Relaxed structures from a DFT study of F on O's site in amorphous InGaZnO4 of low density (5.24 g/cm³)

They can include metastable forms and reference structures, such as a clean host or a free molecule. Learned potentials proposed many of the starting structures, and made any amorphous part.

A periodic cell (FGa24In24O95Zn24, charge +1), relaxed in r2SCAN:
168
Lattice="13.1922 0 0 0 13.1922 0 0 0 13.1922" pbc="T T T"
O 3.693 1.878 0.029
Ga 8.239 0.746 0.375
O 11.502 2.694 0.439
O 9.973 6.763 0.365
O 6.091 8.262 0.389
O 12.338 11.762 0.432
O 2.698 12.69 0.526
In 11.583 0.522 0.556
Zn 12.924 3.943 0.83
O 7.171 5.436 0.847
O 0.491 0.848 1.087
Ga 9.899 3.325 1.133
O 12.898 5.913 1.23
O 8.468 2.25 1.407
Zn 7.218 11.186 1.424
O 1.433 9.824 1.514
In 1.026 11.896 1.562
O 5.367 12.118 1.648
Zn 4.387 6.268 1.703
O 8.36 12.706 1.741
O 3.286 4.606 1.751
In 4.117 0.571 2.005
O 2.681 7.304 2.009
In 10.873 6.478 2.204
Zn 5.91 8.602 2.298
Zn 1.015 2.123 2.435
O 10.29 4.472 2.509
In 1.491 5.664 2.487
O 10.95 0.442 2.585
Ga 7.431 5.892 2.588
O 4.248 9.563 2.656
Ga 2.537 8.971 2.779
O 5.454 1.981 2.925
Zn 7.328 2.401 2.947
O 0.421 3.869 2.851
O 7.176 9.924 2.894
O 2.789 1.846 3
O 5.76 6.706 2.974
Zn 4.062 3.36 3.077
O 8.883 6.957 3.093
Ga 9.251 13.169 3.331
O 0.102 11.896 3.403
O 3.09 12.342 3.401
O 7.232 4.292 3.503
O 11.94 7.522 3.67
In 4.865 11.235 3.687
Ga 12.272 0.146 3.851
Zn 8.326 8.728 3.931
O 0.385 1.422 4.241
O 8.63 1.488 4.246
Zn 10.063 4.554 4.403
O 1.771 9.222 4.445
O 6.066 12.8 4.372
O 1.343 6.202 4.497
O 9.137 11.746 4.509
Zn 11.456 9.028 4.631
O 4.119 4.377 4.677
Zn 5.035 6.05 4.739
In 2.299 0.496 4.771
Zn 5.437 1.302 4.944
Zn 0.746 10.803 4.887
In 0.062 3.396 5.001
O 11.864 4.947 5.012
Ga 12.781 6.492 4.973
O 11.291 0.08 5.337
Ga 7.196 4.155 5.322
O 9.712 9.188 5.32
O 4.259 7.674 5.385
O 7.234 8.064 5.401
In 7.303 11.563 5.52
O 5.525 10.438 5.559
In 2.269 7.654 5.731
O 3.707 1.608 5.808
O 8.882 4.766 5.788
O 12.259 10.256 5.811
Zn 10.627 11.493 5.8
O 6.687 2.521 5.923
Ga 5.646 8.684 6.012
O 1.526 12.179 6.032
Ga 8.226 1.494 6.084
Ga 3.477 3.443 6.126
O 6.32 5.547 6.164
Zn 8.104 6.537 6.183
O 1.674 3.755 6.272
O 0.08 7.407 6.552
O 12.409 2.702 6.83
O 7.661 13.139 6.846
In 11.329 1.051 7.14
Ga 9.326 9.064 7.114
O 9.464 2.204 7.308
O 8.008 10.4 7.408
Zn 12.457 9.094 7.51
O 4.312 3.902 7.677
O 9.01 7.341 7.661
O 10.445 12.387 7.686
O 2.563 7.144 7.81
Ga 1.234 12.046 7.8
Zn 0.668 3.349 7.889
Zn 6.025 4.837 7.926
O 5.606 8.598 7.896
Ga 0.853 6.599 8.152
O 10.696 9.62 8.246
Zn 8.539 12.304 8.288
O 13.1 0.077 8.379
O 0.366 10.532 8.519
Ga 9.205 3.454 8.678
Ga 6.856 9.683 8.712
O 2.758 12.428 8.744
O 7.766 4.623 8.755
O 0.308 5.043 8.887
In 4.206 7.669 9.146
In 11.694 11.576 9.136
Zn 2.916 1.048 9.159
O 13.066 7.784 9.199
O 1.432 2.258 9.337
O 10.33 4.847 9.469
O 5.093 5.753 9.502
In 8.783 6.438 9.517
O 3.085 9.415 9.638
O 6.095 11.082 9.597
In 4.006 3.879 9.699
O 4.437 1.857 9.845
In 4.06 11.239 9.815
Zn 11.866 6.253 9.919
O 7.976 8.805 9.87
Ga 13.111 1.122 9.981
Zn 9.89 9.345 10.133
O 9.532 2.333 10.173
In 1.066 9.196 10.169
O 8.642 12.501 10.165
O 11.583 0.083 10.466
O 10.415 7.404 10.619
O 12.43 2.673 10.657
Ga 9.809 0.597 10.756
O 11.457 10.352 10.763
In 0.768 4.033 10.855
O 2.656 4.726 10.985
O 5.36 7.992 10.985
Zn 6.989 12.111 11.163
In 10.795 3.72 11.27
F 1.19 0.572 11.41
O 7.795 6.388 11.426
O 4.532 12.551 11.371
In 5.832 5.746 11.521
O 12.427 5.325 11.614
In 5.168 1.501 11.72
O 5.163 3.751 11.716
O 0.898 10.468 11.835
O 1.451 7.792 11.94
In 7.241 8.946 11.927
O 6.928 0.643 12.303
O 9.209 9.405 12.266
Ga 10.424 8.089 12.391
Ga 12.276 10.444 12.382
O 9.822 0.6 12.612
Ga 4.518 8.066 12.637
O 9.425 4.142 12.713
Zn 13.123 6.876 12.717
O 6.62 10.873 12.661
O 3.554 9.601 12.754
O 1.319 3.161 12.928
In 3.35 4.086 12.909
O 4.274 6.235 12.912
Ga 8.566 5.722 12.973
O 12.065 8.649 12.975
Ga 1.746 9.261 12.995
Ga 1.905 1.218 13.056
In 4.5 11.423 13.117

A periodic cell (FGa24In24O95Zn24, charge +1), relaxed in HSE06:
168
Lattice="13.1922 0 0 0 13.1922 0 0 0 13.1922" pbc="T T T"
O 3.69 1.872 0.024
O 9.983 6.734 0.348
Ga 8.24 0.761 0.371
O 6.077 8.276 0.364
O 12.327 11.762 0.412
O 11.515 2.667 0.517
O 2.689 12.689 0.55
In 11.572 0.516 0.58
Zn 12.933 3.931 0.849
O 7.186 5.435 0.83
O 0.486 0.84 1.085
Ga 9.912 3.324 1.145
O 12.909 5.904 1.236
O 8.47 2.263 1.397
Zn 7.218 11.2 1.421
O 1.44 9.832 1.501
In 0.994 11.89 1.528
O 5.354 12.113 1.64
O 3.282 4.606 1.739
Zn 4.37 6.271 1.683
O 8.362 12.72 1.736
In 4.116 0.556 2.031
O 2.669 7.302 2.018
In 10.851 6.474 2.196
Zn 5.899 8.604 2.278
Zn 1.018 2.105 2.447
O 10.289 4.48 2.518
In 1.492 5.66 2.489
O 10.957 0.396 2.6
Ga 7.426 5.891 2.569
O 4.245 9.563 2.678
Ga 2.535 8.974 2.773
O 5.451 1.971 2.925
Zn 7.327 2.406 2.939
O 0.447 3.863 2.869
O 7.171 9.918 2.873
O 2.792 1.832 2.998
O 5.755 6.7 2.951
Zn 4.054 3.354 3.079
O 8.87 6.968 3.053
Ga 9.249 13.154 3.334
O 0.138 11.901 3.391
O 7.229 4.298 3.493
O 3.148 12.356 3.451
O 11.909 7.481 3.683
In 4.892 11.227 3.691
Ga 12.289 0.129 3.857
Zn 8.308 8.719 3.926
O 8.641 1.479 4.24
O 0.396 1.408 4.251
Zn 10.107 4.545 4.423
O 1.778 9.214 4.443
O 6.084 12.79 4.377
O 1.346 6.216 4.489
O 9.132 11.746 4.527
Zn 11.427 9.005 4.627
O 4.117 4.376 4.68
Zn 5.046 6.052 4.732
In 2.31 0.487 4.784
Zn 5.443 1.294 4.943
Zn 0.754 10.8 4.887
In 0.089 3.375 5.01
O 11.899 4.919 5.039
Ga 12.79 6.475 4.975
O 11.319 0.061 5.346
Ga 7.21 4.158 5.307
O 9.695 9.165 5.332
O 4.262 7.664 5.411
O 7.215 8.044 5.389
In 7.306 11.579 5.541
O 5.549 10.436 5.556
In 2.275 7.653 5.721
O 3.708 1.61 5.802
O 8.885 4.78 5.769
O 12.257 10.236 5.787
Zn 10.636 11.487 5.808
O 6.708 2.523 5.904
Ga 5.647 8.687 6.015
O 1.522 12.18 6.041
Ga 8.237 1.495 6.074
Ga 3.487 3.441 6.128
O 6.322 5.527 6.161
Zn 8.091 6.535 6.199
O 1.684 3.747 6.274
O 0.081 7.397 6.55
O 12.426 2.674 6.825
O 7.669 13.152 6.85
In 11.341 1.039 7.132
Ga 9.315 9.063 7.124
O 9.483 2.199 7.295
O 8.009 10.406 7.416
Zn 12.459 9.106 7.504
O 4.308 3.878 7.694
O 8.952 7.358 7.696
O 10.46 12.387 7.695
O 2.561 7.172 7.807
Ga 1.231 12.053 7.807
Zn 0.664 3.36 7.89
Zn 6.02 4.819 7.922
O 5.608 8.619 7.899
Ga 0.859 6.609 8.146
O 10.694 9.611 8.238
Zn 8.552 12.319 8.29
O 13.099 0.073 8.391
O 0.361 10.541 8.531
Ga 9.206 3.44 8.665
O 7.775 4.606 8.737
Ga 6.848 9.71 8.718
O 2.758 12.439 8.741
O 0.329 5.055 8.888
In 4.217 7.68 9.13
In 11.701 11.586 9.146
Zn 2.912 1.062 9.168
O 13.085 7.795 9.199
O 1.411 2.255 9.341
O 10.335 4.844 9.446
O 5.08 5.757 9.498
In 8.79 6.401 9.515
O 3.099 9.426 9.643
O 6.074 11.119 9.568
In 4.014 3.885 9.711
In 4.055 11.258 9.805
O 4.426 1.869 9.87
Zn 11.876 6.279 9.921
O 7.954 8.87 9.906
Ga 13.106 1.131 9.99
Zn 9.876 9.34 10.126
O 9.541 2.341 10.166
In 1.093 9.191 10.161
O 8.623 12.544 10.165
O 11.574 0.101 10.449
O 10.394 7.404 10.613
O 12.433 2.676 10.695
Ga 9.809 0.609 10.764
O 11.39 10.4 10.774
In 0.763 4.035 10.86
O 2.651 4.691 10.993
O 5.356 7.991 10.969
In 10.795 3.739 11.234
Zn 6.967 12.14 11.151
F 1.19 0.58 11.42
O 7.794 6.324 11.396
O 4.519 12.551 11.373
In 5.82 5.757 11.513
O 12.432 5.335 11.595
In 5.162 1.514 11.732
O 5.157 3.765 11.723
O 0.87 10.454 11.816
O 1.451 7.804 11.939
In 7.23 8.986 11.937
O 6.918 0.668 12.31
O 9.188 9.381 12.316
Ga 10.405 8.079 12.391
Ga 12.252 10.436 12.367
O 9.828 0.609 12.618
Ga 4.511 8.077 12.611
O 6.607 10.895 12.649
O 9.473 4.135 12.713
Zn 13.125 6.878 12.726
O 3.552 9.613 12.752
O 1.324 3.159 12.941
In 3.348 4.072 12.91
O 4.271 6.25 12.893
O 12.048 8.646 12.95
Ga 8.574 5.697 12.951
Ga 1.744 9.274 12.982
Ga 1.905 1.218 13.068
In 4.491 11.434 13.113

A periodic cell (FGa24In24O95Zn24, charge -1), relaxed in r2SCAN:
168
Lattice="13.1922 0 0 0 13.1922 0 0 0 13.1922" pbc="T T T"
In 4.602 11.292 0.012
O 3.753 1.811 0.137
Ga 8.393 0.781 0.303
In 11.789 0.567 0.373
O 9.917 6.882 0.412
O 6.067 8.258 0.374
O 12.359 11.723 0.536
O 2.822 12.435 0.532
O 11.595 2.657 0.731
O 0.733 0.81 0.898
O 7.183 5.455 0.896
Zn 12.848 4.07 0.954
Ga 9.977 3.317 1.234
O 12.843 6.047 1.31
O 8.52 2.262 1.394
Zn 7.303 11.227 1.443
O 1.438 9.796 1.518
In 1.069 11.891 1.631
O 8.475 12.723 1.65
Zn 4.476 6.244 1.66
O 5.451 12.133 1.689
O 3.404 4.604 1.776
In 4.148 0.589 1.967
O 2.749 7.29 1.995
Zn 1.121 2.155 2.228
In 10.866 6.521 2.226
Zn 5.94 8.62 2.285
In 1.566 5.631 2.443
O 11.034 0.418 2.501
O 10.288 4.523 2.587
Ga 7.465 5.917 2.632
O 4.27 9.597 2.594
Ga 2.57 8.955 2.763
O 5.5 1.979 2.934
Zn 7.358 2.414 2.918
O 0.516 3.863 2.893
O 7.228 9.922 2.872
O 2.825 1.835 3.008
O 5.79 6.735 2.984
Zn 4.093 3.34 3.098
O 8.903 6.998 3.127
Ga 9.343 0.015 3.248
O 3.08 12.327 3.373
O 7.256 4.304 3.512
O 0.149 11.898 3.476
In 4.865 11.254 3.677
Ga 12.284 0.166 3.836
O 11.91 7.479 3.764
Zn 8.386 8.776 3.94
O 0.434 1.412 4.134
O 8.68 1.504 4.201
O 1.831 9.245 4.441
O 9.154 11.765 4.39
O 6.071 12.798 4.375
Zn 10.131 4.551 4.486
O 1.392 6.222 4.456
In 2.3 0.49 4.747
O 4.111 4.364 4.704
Zn 5.008 6.037 4.706
Zn 11.535 9.015 4.697
Zn 5.453 1.309 4.92
In 0.11 3.301 5.019
Ga 12.837 6.425 4.976
Zn 0.829 10.836 4.968
O 11.932 4.877 5.09
O 11.309 0.124 5.338
Ga 7.205 4.169 5.328
O 4.27 7.683 5.349
O 9.768 9.307 5.33
O 7.28 8.083 5.378
O 5.568 10.425 5.526
In 7.352 11.562 5.455
In 2.28 7.659 5.725
Zn 10.644 11.493 5.68
O 3.726 1.597 5.756
O 8.89 4.776 5.82
O 12.336 10.252 5.844
O 6.709 2.524 5.894
Ga 8.248 1.499 6.033
Ga 5.676 8.668 5.97
Ga 3.479 3.399 6.142
O 6.32 5.582 6.124
O 1.66 12.177 6.128
Zn 8.116 6.556 6.192
O 1.681 3.722 6.344
O 0.121 7.365 6.549
O 12.446 2.569 6.838
O 7.695 13.135 6.78
Ga 9.393 9.122 7.127
In 11.231 1.001 7.253
O 9.408 2.256 7.309
O 8.008 10.386 7.402
Zn 12.529 9.09 7.533
O 10.364 12.21 7.516
O 9.082 7.386 7.607
O 4.364 3.836 7.67
O 2.584 7.115 7.794
Zn 5.956 4.928 7.898
O 5.644 8.511 7.852
Ga 1.313 12.09 7.91
Zn 0.646 3.28 7.951
Ga 0.881 6.539 8.149
O 10.752 9.592 8.31
Zn 8.525 12.275 8.255
O 13.086 13.166 8.445
O 0.419 10.501 8.531
Ga 9.108 3.584 8.6
O 7.725 4.81 8.671
Ga 6.855 9.63 8.676
O 0.286 5.015 8.904
In 11.679 11.612 9.015
In 4.216 7.648 9.13
O 2.662 12.494 9.065
O 13.123 7.784 9.177
O 10.309 4.951 9.36
O 11.015 0.656 9.518
O 1.152 2.225 9.536
O 5.019 5.715 9.493
In 8.771 6.564 9.496
O 3.148 9.406 9.619
O 6.084 10.988 9.588
In 3.983 3.73 9.671
O 7.987 8.761 9.841
Zn 11.875 6.328 9.87
In 4.08 11.275 9.851
Ga 12.774 1.211 9.987
O 4.257 1.719 9.99
In 1.141 9.191 10.146
O 8.431 12.671 10.095
Zn 2.508 0.895 10.243
O 9.154 2.642 10.238
Zn 9.903 9.441 10.18
Ga 9.526 0.859 10.607
O 10.422 7.478 10.598
O 11.304 10.717 10.806
O 2.644 4.593 10.922
O 12.264 2.682 11.011
In 0.687 4.021 11.005
O 5.395 7.957 10.967
In 10.665 3.894 11.184
Zn 6.889 12.143 11.177
O 7.813 6.338 11.436
F 12.797 0.064 11.478
In 5.835 5.698 11.463
O 4.737 12.47 11.457
O 12.344 5.448 11.572
O 5.178 3.725 11.714
In 5.218 1.521 11.794
O 0.91 10.477 11.794
O 1.465 7.797 11.942
In 7.233 8.935 11.914
O 9.202 9.427 12.21
O 7.025 0.712 12.3
Ga 12.295 10.558 12.338
O 9.936 0.719 12.44
Ga 10.434 8.122 12.38
Ga 4.505 8.012 12.603
Ga 2.14 0.715 12.67
Zn 13.118 6.893 12.721
O 3.56 9.555 12.71
O 6.697 10.851 12.693
O 9.563 4.234 12.848
In 3.319 4.041 12.912
O 4.291 6.193 12.872
O 12.08 8.729 12.853
Ga 8.571 5.749 13.023
Ga 1.739 9.282 12.985
O 1.242 3.763 13.098

A periodic cell (FGa24In24O95Zn24, charge -1), relaxed in HSE06:
168
Lattice="13.1922 0 0 0 13.1922 0 0 0 13.1922" pbc="T T T"
O 3.761 1.806 0.153
Ga 8.385 0.788 0.302
In 11.773 0.562 0.393
O 9.918 6.867 0.399
O 6.075 8.268 0.352
O 12.34 11.719 0.519
O 2.808 12.434 0.556
O 11.594 2.641 0.758
O 0.717 0.799 0.906
O 7.195 5.447 0.882
Zn 12.856 4.057 0.963
Ga 9.979 3.319 1.228
O 12.841 6.041 1.317
O 8.519 2.27 1.383
Zn 7.299 11.236 1.437
O 1.444 9.801 1.512
In 1.032 11.883 1.598
Zn 4.447 6.247 1.653
O 5.435 12.124 1.68
O 8.474 12.733 1.65
O 3.387 4.602 1.766
In 4.147 0.58 1.987
O 2.726 7.286 2.012
Zn 1.124 2.132 2.249
In 10.854 6.512 2.215
Zn 5.935 8.619 2.267
O 11.043 0.389 2.518
In 1.556 5.628 2.453
O 10.292 4.523 2.58
Ga 7.457 5.912 2.615
O 4.271 9.584 2.631
Ga 2.567 8.957 2.763
O 7.232 9.912 2.849
O 5.498 1.971 2.936
Zn 7.358 2.416 2.912
O 0.527 3.854 2.898
O 2.829 1.823 3.016
O 5.782 6.725 2.964
Zn 4.087 3.337 3.099
O 8.893 6.996 3.092
Ga 9.344 0.005 3.252
O 3.137 12.344 3.417
O 7.251 4.306 3.505
O 0.177 11.908 3.463
In 4.889 11.247 3.678
Ga 12.299 0.158 3.848
O 11.881 7.445 3.776
Zn 8.368 8.758 3.935
O 0.447 1.403 4.154
O 8.689 1.496 4.199
O 1.832 9.233 4.444
O 9.157 11.768 4.41
O 6.092 12.787 4.373
Zn 10.164 4.541 4.488
O 1.387 6.226 4.457
O 4.111 4.362 4.709
Zn 5.022 6.037 4.707
Zn 11.505 8.999 4.684
In 2.316 0.484 4.761
Zn 5.462 1.298 4.92
In 0.129 3.286 5.03
Ga 12.836 6.414 4.981
Zn 0.833 10.833 4.963
O 11.96 4.854 5.097
Ga 7.218 4.17 5.316
O 9.751 9.288 5.337
O 11.333 0.119 5.353
O 4.272 7.672 5.375
O 7.264 8.062 5.371
O 5.595 10.423 5.519
In 7.358 11.577 5.469
In 2.284 7.652 5.716
Zn 10.655 11.498 5.694
O 3.734 1.594 5.756
O 8.895 4.786 5.792
O 12.331 10.237 5.817
O 6.728 2.526 5.88
Ga 8.26 1.503 6.03
Ga 5.676 8.671 5.972
Ga 3.491 3.393 6.147
O 6.324 5.561 6.126
O 1.651 12.18 6.13
Zn 8.11 6.55 6.207
O 1.692 3.7 6.341
O 0.119 7.359 6.546
O 12.454 2.556 6.84
O 7.705 13.146 6.781
Ga 9.385 9.121 7.132
In 11.241 1.001 7.259
O 9.42 2.26 7.304
O 8.011 10.39 7.411
Zn 12.531 9.101 7.525
O 10.379 12.217 7.532
O 9.046 7.398 7.632
O 4.357 3.827 7.686
O 2.58 7.142 7.791
Zn 5.956 4.913 7.901
O 5.637 8.533 7.856
Ga 1.312 12.094 7.91
Zn 0.643 3.291 7.953
Ga 0.884 6.555 8.146
O 10.752 9.591 8.3
Zn 8.531 12.288 8.258
O 0.421 10.504 8.533
O 13.085 13.156 8.459
Ga 9.109 3.579 8.602
O 7.733 4.804 8.661
Ga 6.854 9.642 8.68
O 0.302 5.03 8.898
In 11.689 11.614 9.02
O 2.675 12.493 9.045
In 4.221 7.658 9.12
O 13.134 7.795 9.178
O 10.305 4.954 9.359
O 11.022 0.669 9.519
O 1.145 2.223 9.536
O 5.011 5.722 9.496
In 8.767 6.552 9.502
O 3.152 9.408 9.635
O 6.073 11.008 9.567
In 3.988 3.737 9.681
In 4.081 11.28 9.833
Zn 11.879 6.342 9.873
O 7.973 8.78 9.857
Ga 12.775 1.22 9.995
O 4.274 1.739 10.006
In 1.15 9.193 10.144
O 8.425 12.698 10.096
Zn 2.523 0.9 10.228
O 9.166 2.645 10.237
Zn 9.9 9.435 10.175
Ga 9.537 0.865 10.611
O 10.407 7.477 10.599
O 11.293 10.725 10.797
O 2.641 4.571 10.925
O 12.261 2.707 10.995
In 0.686 4.025 11.005
O 5.393 7.963 10.955
In 10.668 3.905 11.168
Zn 6.871 12.168 11.166
O 7.803 6.292 11.416
O 4.715 12.469 11.445
F 12.798 0.086 11.486
In 5.819 5.707 11.463
O 12.354 5.455 11.561
O 5.164 3.741 11.731
In 5.21 1.541 11.811
O 0.894 10.467 11.789
O 1.459 7.811 11.944
In 7.227 8.968 11.912
O 9.192 9.42 12.216
O 7.004 0.726 12.312
Ga 12.28 10.547 12.327
O 9.931 0.717 12.446
Ga 10.418 8.119 12.381
Ga 4.514 8.028 12.588
Ga 2.14 0.713 12.681
Zn 13.118 6.894 12.727
O 3.566 9.563 12.732
O 6.681 10.867 12.678
O 9.589 4.236 12.839
O 12.062 8.728 12.845
In 3.307 4.035 12.913
O 4.288 6.214 12.863
Ga 8.573 5.735 13.005
Ga 1.745 9.291 12.979
O 1.239 3.766 13.085
In 4.59 11.316 13.19
